Relaxed structures from a DFT study of SiH2 adsorbed on β-Si3N4(0001) with 6.0 NH2 and 6.0 NH per nm²

They can include metastable forms and reference structures, such as a clean host or a free molecule. Learned potentials proposed many of the starting structures, and made any amorphous part.

A slab (H47N69Si46), relaxed in r2SCAN+rVV10 with the first 60 atoms held:
162
Lattice="13.1581 0 0 -6.5791 11.3953 0 0 0 26" pbc="T T F"
H 10.907 0.976 5
H 6.859 1.361 5
H 1.971 1.461 5
H 4.328 4.775 5
H 0.28 5.159 5
H 8.55 5.26 5
H -2.251 8.573 5
H 6.859 8.957 5
H 1.971 9.058 5
H 4.546 1.866 5.36
H -0.657 2.727 5.36
H 9.268 3.005 5.359
H -2.033 5.664 5.36
H 5.922 6.525 5.36
H 2.689 6.803 5.359
H 4.546 9.463 5.36
H -0.657 10.323 5.36
H -3.89 10.602 5.359
N 8.772 0 6.197
Si 10.487 0.212 6.197
Si 7.731 1.379 6.197
Si 1.52 2.207 6.197
N -0.203 2.392 6.197
N 4.609 2.426 6.197
N 8.752 2.779 6.197
N 2.193 3.798 6.197
Si 3.908 4.011 6.197
Si 1.152 5.177 6.197
Si 8.099 6.006 6.197
N -1.97 6.225 6.197
N 6.376 6.191 6.197
N 2.173 6.577 6.197
N -4.386 7.597 6.197
Si -2.672 7.809 6.197
Si 7.731 8.975 6.197
Si 1.52 9.804 6.197
N -0.203 9.989 6.197
N 4.609 10.023 6.197
N -4.406 10.375 6.197
N 4.386 0 7.649
N 10.985 1.02 7.649
N 1.97 1.372 7.649
N 6.782 1.406 7.649
Si 5.059 1.591 7.649
Si -1.152 2.42 7.649
Si 9.251 3.586 7.649
N -2.193 3.799 7.649
N 4.406 4.818 7.649
N 0.203 5.205 7.649
N 8.549 5.171 7.649
Si -1.52 5.389 7.649
Si 5.427 6.218 7.649
Si 2.672 7.384 7.649
N 4.386 7.597 7.649
N -2.173 8.617 7.649
N 1.97 8.969 7.649
N 6.782 9.003 7.649
Si 5.059 9.188 7.649
Si -1.152 10.017 7.649
Si -3.908 11.183 7.649
N 8.771 0.001 9.125
Si 10.491 0.203 9.101
Si 7.737 1.39 9.105
Si 1.503 2.206 9.104
N -0.221 2.391 9.096
N 4.621 2.415 9.098
N 8.758 2.793 9.095
N 2.194 3.796 9.122
Si 3.911 3.997 9.091
Si 1.155 5.183 9.103
Si 8.088 6.006 9.102
N -1.962 6.21 9.097
N 6.361 6.192 9.093
N 2.182 6.586 9.1
N -4.385 7.597 9.128
Si -2.664 7.796 9.103
Si 7.741 8.988 9.101
Si 1.506 9.807 9.102
N -0.22 9.986 9.097
N 4.618 10.013 9.093
N -4.397 10.391 9.097
N 4.402 4.815 10.543
Si 5.415 6.219 10.547
N 10.986 1.003 10.555
N 1.951 1.38 10.557
N 6.798 1.411 10.559
Si 5.082 1.587 10.559
Si -1.165 2.407 10.559
Si 9.241 3.598 10.561
N 0.213 5.196 10.554
N 8.524 5.173 10.558
Si -1.505 5.381 10.559
Si 2.668 7.406 10.552
N 4.388 7.606 10.645
N -2.172 8.599 10.558
N 1.96 8.982 10.559
N 6.797 9.012 10.554
Si 5.079 9.192 10.552
Si -1.168 10.004 10.557
Si -3.914 11.205 10.56
N 4.386 0.003 10.653
N 10.959 3.796 10.653
N -0.16 2.404 11.939
N 4.591 2.475 11.937
N 8.736 2.729 11.942
N 6.411 6.229 11.946
N -2.01 6.252 11.942
N 2.155 6.529 11.927
N -0.165 10.005 11.942
N 4.567 10.057 11.935
N -4.415 10.329 11.939
Si 10.475 0.235 12.023
Si 7.711 1.364 12.039
Si 1.534 2.197 12.034
Si 3.865 4.005 11.967
Si 1.132 5.163 12.028
Si 8.117 6.004 12.023
Si -2.683 7.823 12.024
Si 7.728 8.964 12.017
Si 1.529 9.817 12.016
N 8.774 0 12.174
N 2.184 3.801 12.151
N 8.768 7.594 12.176
H 9.476 2.713 12.642
H -0.514 3.047 12.645
H -2.409 5.62 12.634
H 6.123 6.98 12.578
H 4.237 9.416 12.649
H -3.673 10.308 12.638
H -0.498 10.694 12.618
H 4.263 1.856 12.677
H 2.438 6.998 12.778
H 5.416 5.129 13.239
N 10.91 1.122 13.434
N 6.736 1.246 13.449
N 2.099 1.408 13.439
N 4.454 4.831 13.448
N 8.657 5.175 13.435
N -2.263 8.727 13.43
N 6.718 8.877 13.421
N 0.186 5.104 13.457
N 2.02 8.965 13.46
H 11.884 1.311 13.615
H 8.319 4.236 13.591
H 3.937 5.694 13.594
H -0.502 5.816 13.642
H -1.297 8.976 13.579
H 6.104 9.659 13.597
H 1.81 0.471 13.667
H 6.111 1.981 13.77
H 1.363 8.278 13.808
H 7.214 0.851 14.248
H 2.257 9.59 14.22
H 10.407 0.893 14.278
H 2.305 1.973 14.252
H 0.672 4.799 14.29
H 8.602 5.719 14.285
H -2.714 8.439 14.287
H 7.205 8.606 14.265
Si 4.451 3.801 15.125
H 2.924 3.893 15.246
H 4.689 5.061 15.949

A slab (H47N69Si46), relaxed in r2SCAN+rVV10 with the first 60 atoms held:
162
Lattice="13.1581 0 0 -6.5791 11.3953 0 0 0 26" pbc="T T F"
H 10.907 0.976 5
H 6.859 1.361 5
H 1.971 1.461 5
H 4.328 4.775 5
H 0.28 5.159 5
H 8.55 5.26 5
H -2.251 8.573 5
H 6.859 8.957 5
H 1.971 9.058 5
H 4.546 1.866 5.36
H -0.657 2.727 5.36
H 9.268 3.005 5.359
H -2.033 5.664 5.36
H 5.922 6.525 5.36
H 2.689 6.803 5.359
H 4.546 9.463 5.36
H -0.657 10.323 5.36
H -3.89 10.602 5.359
N 8.772 0 6.197
Si 10.487 0.212 6.197
Si 7.731 1.379 6.197
Si 1.52 2.207 6.197
N -0.203 2.392 6.197
N 4.609 2.426 6.197
N 8.752 2.779 6.197
N 2.193 3.798 6.197
Si 3.908 4.011 6.197
Si 1.152 5.177 6.197
Si 8.099 6.006 6.197
N -1.97 6.225 6.197
N 6.376 6.191 6.197
N 2.173 6.577 6.197
N -4.386 7.597 6.197
Si -2.672 7.809 6.197
Si 7.731 8.975 6.197
Si 1.52 9.804 6.197
N -0.203 9.989 6.197
N 4.609 10.023 6.197
N -4.406 10.375 6.197
N 4.386 0 7.649
N 10.985 1.02 7.649
N 1.97 1.372 7.649
N 6.782 1.406 7.649
Si 5.059 1.591 7.649
Si -1.152 2.42 7.649
Si 9.251 3.586 7.649
N -2.193 3.799 7.649
N 4.406 4.818 7.649
N 0.203 5.205 7.649
N 8.549 5.171 7.649
Si -1.52 5.389 7.649
Si 5.427 6.218 7.649
Si 2.672 7.384 7.649
N 4.386 7.597 7.649
N -2.173 8.617 7.649
N 1.97 8.969 7.649
N 6.782 9.003 7.649
Si 5.059 9.188 7.649
Si -1.152 10.017 7.649
Si -3.908 11.183 7.649
N 8.771 0.001 9.128
Si 10.491 0.203 9.102
Si 7.737 1.39 9.104
Si 1.503 2.205 9.104
N -0.221 2.39 9.095
N 4.621 2.416 9.098
N 8.758 2.792 9.095
N 2.193 3.796 9.122
Si 3.91 3.997 9.089
Si 1.155 5.183 9.103
Si 8.089 6.007 9.102
N -1.961 6.21 9.096
N 6.362 6.192 9.092
N 2.182 6.587 9.101
N -4.385 7.597 9.129
Si -2.664 7.797 9.103
Si 7.741 8.988 9.101
Si 1.505 9.807 9.103
N -0.22 9.988 9.097
N 4.617 10.013 9.094
N -4.397 10.391 9.097
N 4.402 4.816 10.538
Si 5.418 6.218 10.546
N 10.986 1.003 10.556
N 1.951 1.382 10.557
N 6.797 1.416 10.561
Si 5.08 1.59 10.561
Si -1.163 2.407 10.56
Si 9.244 3.598 10.559
N 0.214 5.196 10.554
N 8.528 5.172 10.556
Si -1.504 5.382 10.559
Si 2.668 7.405 10.555
N 4.388 7.605 10.648
N -2.172 8.601 10.557
N 1.96 8.982 10.561
N 6.796 9.011 10.553
Si 5.079 9.191 10.552
Si -1.169 10.006 10.558
Si -3.917 11.206 10.561
N 4.385 0.006 10.657
N 10.962 3.796 10.652
N -0.16 2.402 11.94
N 4.587 2.479 11.945
N 8.743 2.727 11.942
N 6.417 6.222 11.938
N -2.011 6.254 11.939
N 2.159 6.524 11.929
N -0.164 10.007 11.941
N 4.566 10.056 11.935
N -4.415 10.324 11.936
Si 10.477 0.234 12.024
Si 7.716 1.364 12.034
Si 1.533 2.194 12.041
Si 3.862 4.014 11.961
Si 1.13 5.16 12.03
Si 8.12 6.003 12.021
Si -2.683 7.824 12.023
Si 7.725 8.96 12.017
Si 1.529 9.816 12.019
N 8.774 0.001 12.181
N 2.185 3.799 12.154
N 8.769 7.593 12.177
H 9.494 2.697 12.631
H -0.51 3.045 12.649
H -2.409 5.622 12.633
H 6.117 6.948 12.592
H 4.234 9.415 12.649
H -3.677 10.307 12.637
H -0.501 10.688 12.622
H 4.202 1.855 12.653
H 2.441 6.982 12.786
H 5.461 4.961 13.336
N 10.912 1.123 13.435
N 6.729 1.262 13.441
N 2.083 1.404 13.442
N 4.448 4.859 13.435
N 8.662 5.173 13.431
N -2.262 8.727 13.431
N 6.717 8.876 13.422
N 0.174 5.1 13.453
H 4.103 5.815 13.458
N 2.023 8.967 13.461
H 11.886 1.316 13.613
H 8.355 4.222 13.575
H -0.508 5.823 13.622
H -1.293 8.963 13.584
H 6.106 9.66 13.598
H 1.829 0.46 13.674
H 6.046 1.967 13.679
H 1.382 8.266 13.809
H 2.476 1.934 14.214
H 2.258 9.589 14.223
H 7.194 0.923 14.272
H 10.418 0.878 14.281
H 0.686 4.847 14.289
H 8.607 5.708 14.287
H -2.715 8.437 14.285
H 7.206 8.608 14.266
Si 4.001 3.984 15.143
H 2.731 4.823 15.294
H 4.874 4.96 15.921

A slab (H47N69Si46), relaxed in r2SCAN+rVV10 with the first 60 atoms held:
162
Lattice="13.1581 0 0 -6.5791 11.3953 0 0 0 26" pbc="T T F"
H 10.907 0.976 5
H 6.859 1.361 5
H 1.971 1.461 5
H 4.328 4.775 5
H 0.28 5.159 5
H 8.55 5.26 5
H -2.251 8.573 5
H 6.859 8.957 5
H 1.971 9.058 5
H 4.546 1.866 5.36
H -0.657 2.727 5.36
H 9.268 3.005 5.359
H -2.033 5.664 5.36
H 5.922 6.525 5.36
H 2.689 6.803 5.359
H 4.546 9.463 5.36
H -0.657 10.323 5.36
H -3.89 10.602 5.359
N 8.772 0 6.197
Si 10.487 0.212 6.197
Si 7.731 1.379 6.197
Si 1.52 2.207 6.197
N -0.203 2.392 6.197
N 4.609 2.426 6.197
N 8.752 2.779 6.197
N 2.193 3.798 6.197
Si 3.908 4.011 6.197
Si 1.152 5.177 6.197
Si 8.099 6.006 6.197
N -1.97 6.225 6.197
N 6.376 6.191 6.197
N 2.173 6.577 6.197
N -4.386 7.597 6.197
Si -2.672 7.809 6.197
Si 7.731 8.975 6.197
Si 1.52 9.804 6.197
N -0.203 9.989 6.197
N 4.609 10.023 6.197
N -4.406 10.375 6.197
N 4.386 0 7.649
N 10.985 1.02 7.649
N 1.97 1.372 7.649
N 6.782 1.406 7.649
Si 5.059 1.591 7.649
Si -1.152 2.42 7.649
Si 9.251 3.586 7.649
N -2.193 3.799 7.649
N 4.406 4.818 7.649
N 0.203 5.205 7.649
N 8.549 5.171 7.649
Si -1.52 5.389 7.649
Si 5.427 6.218 7.649
Si 2.672 7.384 7.649
N 4.386 7.597 7.649
N -2.173 8.617 7.649
N 1.97 8.969 7.649
N 6.782 9.003 7.649
Si 5.059 9.188 7.649
Si -1.152 10.017 7.649
Si -3.908 11.183 7.649
N 8.77 0.001 9.119
Si 10.49 0.207 9.103
Si 7.738 1.394 9.102
Si 1.505 2.207 9.103
N -0.22 2.392 9.096
N 4.616 2.411 9.096
N 8.76 2.795 9.096
N 2.192 3.797 9.128
Si 3.913 3.996 9.101
Si 1.157 5.185 9.102
Si 8.088 6.007 9.102
N -1.961 6.213 9.095
N 6.362 6.189 9.094
N 2.181 6.587 9.092
N -4.385 7.598 9.128
Si -2.664 7.798 9.104
Si 7.74 8.986 9.103
Si 1.506 9.809 9.089
N -0.219 9.984 9.099
N 4.613 10.01 9.101
N -4.399 10.39 9.097
Si 2.674 7.392 10.547
N 1.968 8.972 10.539
N 10.973 1.016 10.553
N 1.955 1.379 10.558
N 6.797 1.42 10.554
Si 5.08 1.588 10.561
Si -1.166 2.409 10.559
Si 9.247 3.603 10.559
N 4.406 4.801 10.554
N 0.216 5.222 10.556
N 8.533 5.178 10.556
Si -1.504 5.389 10.559
Si 5.419 6.199 10.553
N 4.391 7.59 10.648
N -2.172 8.599 10.561
N 6.798 9.005 10.561
Si 5.078 9.18 10.554
Si -1.163 9.999 10.563
Si -3.909 11.203 10.558
N -2.192 3.803 10.651
N -2.188 11.393 10.657
N -0.16 2.408 11.942
N 4.574 2.458 11.94
N 8.744 2.736 11.941
N 6.425 6.21 11.936
N -2.01 6.258 11.941
N 2.179 6.527 11.94
N -0.149 9.985 11.949
N 4.572 10.06 11.929
N -4.41 10.332 11.942
Si 10.485 0.239 12.029
Si 7.718 1.374 12.026
Si 1.537 2.209 12.024
Si 3.897 4.022 12.018
Si 1.139 5.161 12.022
Si 8.122 6.003 12.024
Si -2.678 7.828 12.033
Si 7.737 8.962 12.018
Si 1.541 9.844 11.96
N 8.777 0.009 12.13
N 2.191 3.802 12.176
N 8.77 7.594 12.179
H 4.186 1.827 12.639
H 9.483 2.704 12.643
H -0.51 3.065 12.638
H -2.407 5.623 12.633
H 2.955 6.427 12.597
H -3.65 10.282 12.622
H 6.033 6.814 12.652
H -0.488 10.644 12.652
H 4.862 9.603 12.785
N 6.745 1.262 13.431
N 2.111 1.393 13.431
N 4.328 4.936 13.424
N 0.148 5.102 13.432
N 8.676 5.184 13.434
H 1.571 8.018 13.402
N -2.272 8.733 13.44
H 3.008 8.749 13.388
N 2.009 8.939 13.443
N 10.888 1.085 13.464
N 6.755 8.963 13.463
H 1.831 0.436 13.583
H 8.369 4.239 13.609
H 5.313 5.071 13.602
H -0.513 5.85 13.58
H 11.85 1.316 13.657
H 6.091 1.995 13.656
H -1.313 8.947 13.675
H 6.492 9.873 13.821
H 7.166 8.432 14.219
H 10.393 0.749 14.285
H 7.196 0.873 14.252
H 2.082 1.931 14.286
H 3.849 4.646 14.266
H 0.641 4.881 14.286
H 8.715 5.731 14.282
H -2.793 8.487 14.27
H 0.206 9.826 14.988
Si 1.722 9.827 15.185
H 1.733 8.485 15.91
